Relaxed crystal structures

MnGa2Se4 (I-4), relaxed in r2SCAN:
{"group": "I-4", "cell": {"a": 5.702, "c": 10.848}, "sites": [["Mn", "2a", 0, 0, 0], ["Ga", "2b", 0, 0, 0.5], ["Ga", "2c", 0, 0.5, 0.25], ["Se", "8g", 0.2654, 0.2534, 0.1335]]}

Rb2MnSe2 (Ibam), relaxed in r2SCAN:
{"group": "Ibam", "cell": {"a": 7.354, "b": 13.784, "c": 6.517}, "sites": [["Mn", "4a", 0, 0, 0.25], ["Rb", "8j", 0.1637, 0.3533, 0], ["Se", "8j", 0.1873, 0.1015, 0]]}

Rb4MnSe3 (P63/mmc), relaxed in r2SCAN:
{"group": "P6_3/mmc", "cell": {"a": 9.532, "c": 9.066}, "sites": [["Mn", "2c", "1/3", "2/3", 0.25], ["Rb", "2a", 0, 0, 0], ["Rb", "6g", 0.5, 0, 0], ["Se", "6h", 0.1844, 0.3688, 0.25]]}

Cd3MnSe4 (P-43m), relaxed in r2SCAN:
{"group": "P-43m", "cell": {"a": 6.067}, "sites": [["Mn", "1a", 0, 0, 0], ["Cd", "3c", 0, 0.5, 0.5], ["Se", "4e", 0.2425, 0.2425, 0.2425]]}

Ba3MnSe4 (I-43m), relaxed in r2SCAN:
{"group": "I-43m", "cell": {"a": 7.852}, "sites": [["Mn", "2a", 0, 0, 0], ["Ba", "6b", 0, 0.5, 0.5], ["Se", "8c", 0.1923, 0.1923, 0.1923]]}

Cd3MnSe4 (Pmn21), relaxed in r2SCAN:
{"group": "Pmn2_1", "cell": {"a": 8.584, "b": 7.431, "c": 7.004}, "sites": [["Mn", "2a", 0, 0.8322, 0.5], ["Cd", "2a", 0, 0.1641, 0.0001], ["Cd", "4b", 0.2495, 0.3324, 0.5009], ["Se", "2a", 0, 0.8309, 0.8625], ["Se", "2a", 0, 0.1547, 0.3801], ["Se", "4b", 0.2574, 0.3286, 0.8807]]}

Rb4MnSe3 (Cc), relaxed in r2SCAN:
{"group": "Cc", "cell": {"a": 15.748, "b": 7.705, "c": 12.146, "beta": 110.39}, "sites": [["Mn", "4a", 0.167, 0.1536, 0], ["Se", "4a", 0.0188, 0.0263, 0.9834], ["Se", "4a", 0.3114, 0.0164, 0.1199], ["Se", "4a", 0.1751, 0.3952, 0.87], ["Rb", "4a", 0.157, 0.6725, 0.0818], ["Rb", "4a", 0.9809, 0.1713, 0.7129], ["Rb", "4a", 0.3715, 0.1999, 0.8815], ["Rb", "4a", 0.3096, 0.7423, 0.8874]]}

Rb4MnSe3 (Cc), relaxed in PBE:
{"group": "Cc", "cell": {"a": 15.927, "b": 7.753, "c": 12.239, "beta": 110.56}, "sites": [["Mn", "4a", 0.167, 0.1502, 0], ["Se", "4a", 0.0203, 0.0229, 0.983], ["Se", "4a", 0.3105, 0.0163, 0.119], ["Se", "4a", 0.1747, 0.392, 0.8721], ["Rb", "4a", 0.1566, 0.6706, 0.0818], ["Rb", "4a", 0.9822, 0.1715, 0.7146], ["Rb", "4a", 0.3691, 0.2019, 0.8801], ["Rb", "4a", 0.3108, 0.737, 0.8908]]}

K3MnSe4 (I-43m), relaxed in r2SCAN:
{"group": "I-43m", "cell": {"a": 7.913}, "sites": [["Mn", "2a", 0, 0, 0], ["K", "6b", 0, 0.5, 0.5], ["Se", "8c", 0.1651, 0.1651, 0.1651]]}

MnSn3Se4 (R3), relaxed in r2SCAN:
{"group": "R3", "cell": {"a": 10.864, "c": 6.387}, "sites": [["Mn", "3a", 0, 0, 0], ["Se", "3a", 0, 0, 0.3995], ["Se", "9b", 0.7406, 0.848, 0.8913], ["Sn", "9b", 0.6996, 0.8599, 0.4785]]}

Hg3MnSe4 (Pmn21), relaxed in r2SCAN:
{"group": "Pmn2_1", "cell": {"a": 8.615, "b": 7.459, "c": 7.066}, "sites": [["Mn", "2a", 0, 0.8316, 0.5], ["Hg", "2a", 0, 0.1634, 0.0016], ["Hg", "4b", 0.2495, 0.3325, 0.5022], ["Se", "2a", 0, 0.8302, 0.8584], ["Se", "2a", 0, 0.1517, 0.3805], ["Se", "4b", 0.2588, 0.3276, 0.8811]]}
